Relaxed structures: P63/mmc MnSb(10-10) on Ia-3 La2O3(110)

4 cells of MnSb(10-10) on 1 of La2O3(110), with [2-423] along [1-1-1]; the film is strained by −1.7% and −2.8% in the plane and +2.5% along its normal. The learned potential PET-MAD placed the film on the substrate, for up to three pairs of terminations. DFT then relaxed up to 6 Å on each side of the interface, with the rest of the substrate held and the rest of the film rigid, and the same atoms of each slab alone.

The interface (40 La, 32 Mn, 60 O and 32 Sb atoms), relaxed in r2SCAN+rVV10:
164
Lattice="9.8162 0 0 -3.2721 9.2548 0 0 0 46.08" pbc="T T F"
La 1.867 5.608 6.506
O 5.573 0.933 6.557
O 5.866 8.563 6.603
La 4.71 3.201 6.746
O 4.21 5.542 6.689
La -1.835 7.83 6.714
O -0.43 5.976 6.797
La 7.859 1.274 6.909
O 2.182 3.456 6.91
O 6.941 3.511 7.004
O -0.828 9.176 8.222
La 4.751 7.072 8.304
O 2.235 6.875 8.387
O -0.577 2.401 8.532
La -1.573 4.601 8.527
O 7.155 6.83 8.627
La 1.604 9.248 8.578
La 1.767 2.192 8.84
O 7.274 0.117 8.874
O 4.268 2.349 8.859
O 4.337 5.976 10.44
La -1.453 7.955 10.418
O 7.106 3.474 10.45
La 8.341 1.429 10.615
O -0.543 5.659 10.56
La 1.822 6.041 10.617
O 2.224 3.686 10.689
O 0.886 0.883 10.767
La 4.739 3.617 10.825
O 0.866 8.359 10.752
O 4.167 9.246 12.297
La 7.994 4.759 12.369
O -2.488 7.166 12.386
O 4.056 2.019 12.508
La 1.636 2.314 12.597
La 4.908 6.941 12.597
O -0.784 2.609 12.687
O 2.488 6.716 12.808
La 1.822 9.123 12.825
O 5.649 4.636 12.897
La 8.367 1.025 14.372
O 2.377 3.726 14.443
O 1.041 0.953 14.533
O -0.895 5.52 14.458
La 4.722 3.207 14.601
La -1.823 7.834 14.601
O 5.503 7.937 14.743
O 0.551 8.241 14.669
O 5.993 1.169 14.758
La 1.45 5.916 14.829
O 5.76 4.558 16.304
O 8.775 2.271 16.394
La 1.45 2.446 16.376
O 2.721 7.071 16.515
La 4.908 0 16.605
La -1.636 4.627 16.605
O 3.823 2.184 16.694
La 5.095 6.809 16.833
O -2.231 6.984 16.815
O 0.784 4.697 16.905
La 5.095 3.339 18.38
O 5.993 1.014 18.54
O 1.041 1.318 18.465
O 0.551 8.085 18.451
La 8.367 1.421 18.608
La 1.822 6.048 18.608
O 5.503 8.302 18.676
O 7.439 3.735 18.751
O 4.167 5.529 18.766
La -1.823 8.23 18.837
O 0.891 4.595 20.334
La 4.744 0.107 20.431
O 4.091 2.533 20.439
La 1.654 2.303 20.633
O 7.33 6.691 20.566
La 4.895 6.955 20.648
O 2.494 7.219 20.632
O 9.011 2.034 20.847
La -1.453 4.535 20.825
O -0.914 9.225 20.805
La 1.825 5.646 22.411
O 5.731 0.994 22.54
O 4.402 5.524 22.51
La 4.75 3.215 22.598
O 7.101 3.685 22.643
La -1.749 7.957 22.574
O 2.353 3.316 22.724
O 5.671 8.294 22.652
La 8.047 1.318 22.828
O -0.619 5.875 22.778
O 2.77 0.384 23.572
O 2.538 7.393 23.663
O -0.374 2.709 24.042
La -1.593 4.568 24.536
La 4.656 6.958 24.475
La 1.557 9.155 24.634
La 1.748 2.129 24.682
O 6.471 5.762 25.768
O 3.33 1.087 26.211
O 3.298 8.102 26.169
Sb 6.585 2.248 26.275
Sb 3.145 4.569 26.298
Sb 6.49 9.242 26.327
Sb 0.023 6.797 26.391
Mn 5.704 4.634 27.291
Mn 7.279 6.854 27.319
Mn 4.104 2.246 27.546
Mn 2.494 6.935 27.524
Mn -0.806 9.189 27.536
Mn 8.993 2.28 27.602
Mn 4.066 9.194 27.553
Mn 0.803 4.552 27.677
Sb 8.135 4.597 28.808
Sb 1.621 2.252 28.891
Sb 4.928 6.871 28.889
Sb 1.633 9.199 28.961
Sb 4.913 3.439 29.918
Sb -1.658 8.019 29.921
Sb 8.144 1.064 29.982
Sb 1.667 5.782 29.989
Mn 0.802 1.085 31.23
Mn 2.46 3.431 31.23
Mn 7.354 3.414 31.199
Mn -0.819 5.728 31.198
Mn 4.093 5.715 31.248
Mn 5.736 8.045 31.244
Mn 5.722 1.134 31.275
Mn 0.784 8.034 31.275
Sb 3.267 1.102 32.438
Sb -0.005 3.416 32.438
Sb 6.539 5.73 32.438
Sb 3.267 8.043 32.438
Sb 6.539 2.259 33.658
Sb 3.267 4.573 33.658
Sb -0.005 6.886 33.658
Sb 6.539 9.2 33.658
Mn 4.085 2.259 34.878
Mn 8.993 2.259 34.878
Mn 0.813 4.573 34.878
Mn 5.721 4.573 34.878
Mn 2.449 6.886 34.878
Mn 7.357 6.886 34.878
Mn -0.823 9.2 34.878
Mn 4.085 9.2 34.878
Sb 1.631 2.259 36.098
Sb 8.175 4.573 36.098
Sb 4.903 6.886 36.098
Sb 1.631 9.2 36.098
Sb 8.175 1.102 37.319
Sb 4.903 3.416 37.319
Sb 1.631 5.73 37.319
Sb -1.641 8.043 37.319
Mn 0.813 1.102 38.539
Mn 5.721 1.102 38.539
Mn 2.449 3.416 38.539
Mn 7.357 3.416 38.539
Mn -0.823 5.73 38.539
Mn 4.085 5.73 38.539
Mn 0.813 8.043 38.539
Mn 5.721 8.043 38.539
Sb 3.267 1.102 39.759
Sb -0.005 3.416 39.759
Sb 6.539 5.73 39.759
Sb 3.267 8.043 39.759

The strained slab of P63/mmc MnSb(10-10) alone (32 Mn and 32 Sb atoms), relaxed in r2SCAN+rVV10:
64
Lattice="9.8162 0 0 -3.2721 9.2548 0 0 0 26.88" pbc="T T F"
Sb 6.546 2.23 6.749
Sb 3.274 4.544 6.749
Sb 0.002 6.858 6.749
Sb 6.546 9.171 6.749
Mn 8.973 2.191 8.014
Mn 4.12 2.269 8.013
Mn 5.701 4.505 8.014
Mn 0.848 4.583 8.013
Mn 2.429 6.819 8.014
Mn -2.424 6.896 8.013
Mn -0.843 9.132 8.014
Mn 4.12 9.21 8.013
Sb 1.638 2.23 9.195
Sb 8.182 4.544 9.195
Sb 4.91 6.858 9.195
Sb 1.638 9.171 9.195
Sb 8.182 1.073 10.427
Sb 4.91 3.387 10.427
Sb 1.638 5.7 10.427
Sb -1.634 8.014 10.427
Mn 0.82 1.074 11.616
Mn 5.728 1.073 11.616
Mn 2.456 3.387 11.616
Mn 7.365 3.387 11.616
Mn -0.816 5.7 11.616
Mn 4.092 5.701 11.616
Mn 0.82 8.015 11.616
Mn 5.728 8.014 11.616
Sb 3.274 1.073 12.83
Sb 0.002 3.387 12.83
Sb 6.546 5.701 12.83
Sb 3.274 8.014 12.83
Sb 6.546 2.23 14.05
Sb 3.274 4.544 14.05
Sb 0.002 6.857 14.05
Sb 6.546 9.171 14.05
Mn 4.092 2.23 15.27
Mn 9 2.23 15.27
Mn 0.82 4.544 15.27
Mn 5.728 4.544 15.27
Mn 2.456 6.857 15.27
Mn 7.364 6.857 15.27
Mn -0.816 9.171 15.27
Mn 4.092 9.171 15.27
Sb 1.638 2.23 16.49
Sb 8.182 4.544 16.49
Sb 4.91 6.857 16.49
Sb 1.638 9.171 16.49
Sb 8.182 1.073 17.711
Sb 4.91 3.387 17.711
Sb 1.638 5.701 17.711
Sb -1.634 8.014 17.711
Mn 0.82 1.073 18.931
Mn 5.728 1.073 18.931
Mn 2.456 3.387 18.931
Mn 7.364 3.387 18.931
Mn -0.816 5.701 18.931
Mn 4.092 5.701 18.931
Mn 0.82 8.014 18.931
Mn 5.728 8.014 18.931
Sb 3.274 1.073 20.151
Sb 0.002 3.387 20.151
Sb 6.546 5.701 20.151
Sb 3.274 8.014 20.151

The interface (40 La, 32 Mn, 60 O and 32 Sb atoms), relaxed in r2SCAN+rVV10:
164
Lattice="9.8162 0 0 -3.2721 9.2548 0 0 0 48" pbc="T T F"
La 4.711 0.272 7.437
O 4.1 2.507 7.449
O 0.89 4.561 7.381
O 7.115 6.402 7.581
La 4.948 6.988 7.642
La 1.665 2.4 7.669
O 2.652 7.501 7.661
La -1.365 4.477 7.828
O -0.659 2.122 7.918
O 2.568 0.045 7.992
La 1.816 5.771 9.158
O 5.628 8.332 9.324
O 5.627 0.937 9.411
O 4.325 5.663 9.364
La -1.796 7.83 9.447
La 4.753 3.272 9.544
O 7.13 3.611 9.64
O -0.551 5.779 9.641
O 2.262 3.368 9.689
La 8.031 1.32 9.755
O -0.788 9.168 11.239
O 2.236 6.903 11.304
La 4.723 7.082 11.336
La 4.898 0.006 11.542
O -0.532 2.456 11.462
La -1.616 4.638 11.542
O 7.094 6.813 11.592
O 7.343 0.053 11.835
La 1.826 2.185 11.752
O 4.312 2.358 11.752
La -1.45 7.966 13.293
O 7.095 3.458 13.364
O 4.314 5.945 13.379
La 8.367 1.421 13.522
O -0.551 5.642 13.454
La 1.822 6.048 13.522
O 2.231 3.675 13.59
O 0.895 0.901 13.679
O 0.895 8.362 13.664
La 4.722 3.602 13.75
O 4.167 9.246 15.225
La 7.994 4.759 15.297
O -2.488 7.166 15.315
O 4.056 2.019 15.436
La 1.636 2.314 15.525
La 4.908 6.941 15.525
O -0.784 2.609 15.615
O 2.488 6.716 15.736
O 5.649 4.636 15.826
La 1.822 9.123 15.754
La 8.367 1.025 17.301
O 2.377 3.726 17.372
O -0.895 5.52 17.386
O 1.041 0.953 17.461
La 4.722 3.207 17.529
La -1.823 7.834 17.529
O 0.551 8.241 17.597
O 5.993 1.169 17.687
O 5.503 7.937 17.672
La 1.45 5.916 17.758
O 5.76 4.558 19.233
O 8.775 2.271 19.322
La 1.45 2.446 19.305
O 2.721 7.071 19.443
La 4.908 0 19.533
La -1.636 4.627 19.533
O 3.823 2.184 19.622
O -2.231 6.984 19.743
O 0.784 4.697 19.833
La 5.095 6.809 19.761
La 5.052 3.366 21.341
O 5.978 1.044 21.448
O 1.074 1.361 21.441
O 0.546 8.047 21.364
La 8.33 1.39 21.499
O 4.164 5.575 21.632
La 1.849 6.05 21.588
O 5.543 8.303 21.58
O 7.436 3.767 21.676
La -1.81 8.22 21.758
La 4.713 0.165 23.323
O 3.925 2.529 23.321
La 1.594 2.26 23.525
O 0.964 4.667 23.518
O 9.027 2.114 23.626
O -2.325 6.681 23.566
La 4.926 6.985 23.58
La -1.457 4.454 23.698
O 2.489 7.302 23.651
O 2.344 0.005 23.815
O 4.07 5.218 24.698
O 5.8 1.057 25.108
O 5.891 8.63 25.058
O 7.073 3.522 25.249
La 1.978 5.776 25.423
La 4.856 3.271 25.535
La -1.825 7.982 25.499
La 7.94 1.276 25.58
O 0.006 6.817 26.83
O 3.18 4.498 27.186
Sb 0.028 3.302 27.295
Sb 3.105 1.071 27.365
Sb 6.456 5.711 27.465
Sb 3.321 8.079 27.476
Mn -0.776 5.697 28.311
Mn 0.751 7.939 28.323
Mn 3.982 5.653 28.547
Mn 5.589 1.075 28.649
Mn 2.421 3.428 28.571
Mn 7.342 3.401 28.619
Mn 0.771 1.099 28.726
Mn 5.666 7.954 28.77
Sb 8.094 1.063 29.84
Sb -1.656 7.97 29.832
Sb 4.869 3.385 29.914
Sb 1.558 5.718 29.925
Sb 1.62 2.291 31.024
Sb 8.174 4.598 30.968
Sb 4.797 6.782 31.043
Sb 1.53 9.1 30.982
Mn 8.939 2.243 32.228
Mn 7.294 6.847 32.24
Mn -0.887 9.178 32.239
Mn 4.01 9.161 32.23
Mn 4.046 2.195 32.27
Mn 0.746 4.539 32.288
Mn 5.705 4.525 32.265
Mn 2.385 6.865 32.287
Sb 6.485 2.224 33.461
Sb 3.213 4.538 33.461
Sb -0.059 6.852 33.461
Sb 6.485 9.165 33.461
Sb 3.213 1.067 34.681
Sb -0.059 3.381 34.681
Sb 6.485 5.695 34.681
Sb 3.213 8.008 34.681
Mn 0.759 1.067 35.901
Mn 5.667 1.067 35.901
Mn 2.395 3.381 35.901
Mn 7.303 3.381 35.901
Mn -0.877 5.695 35.901
Mn 4.031 5.695 35.901
Mn 0.759 8.008 35.901
Mn 5.667 8.008 35.901
Sb 8.121 1.067 37.122
Sb 4.849 3.381 37.122
Sb 1.577 5.695 37.122
Sb -1.696 8.008 37.122
Sb 1.577 2.224 38.342
Sb 8.121 4.538 38.342
Sb 4.849 6.852 38.342
Sb 1.577 9.165 38.342
Mn 4.031 2.224 39.562
Mn 8.939 2.224 39.562
Mn 0.759 4.538 39.562
Mn 5.667 4.538 39.562
Mn 2.395 6.852 39.562
Mn 7.303 6.852 39.562
Mn -0.877 9.165 39.562
Mn 4.031 9.165 39.562
Sb 6.485 2.224 40.782
Sb 3.213 4.538 40.782
Sb -0.059 6.852 40.782
Sb 6.485 9.165 40.782
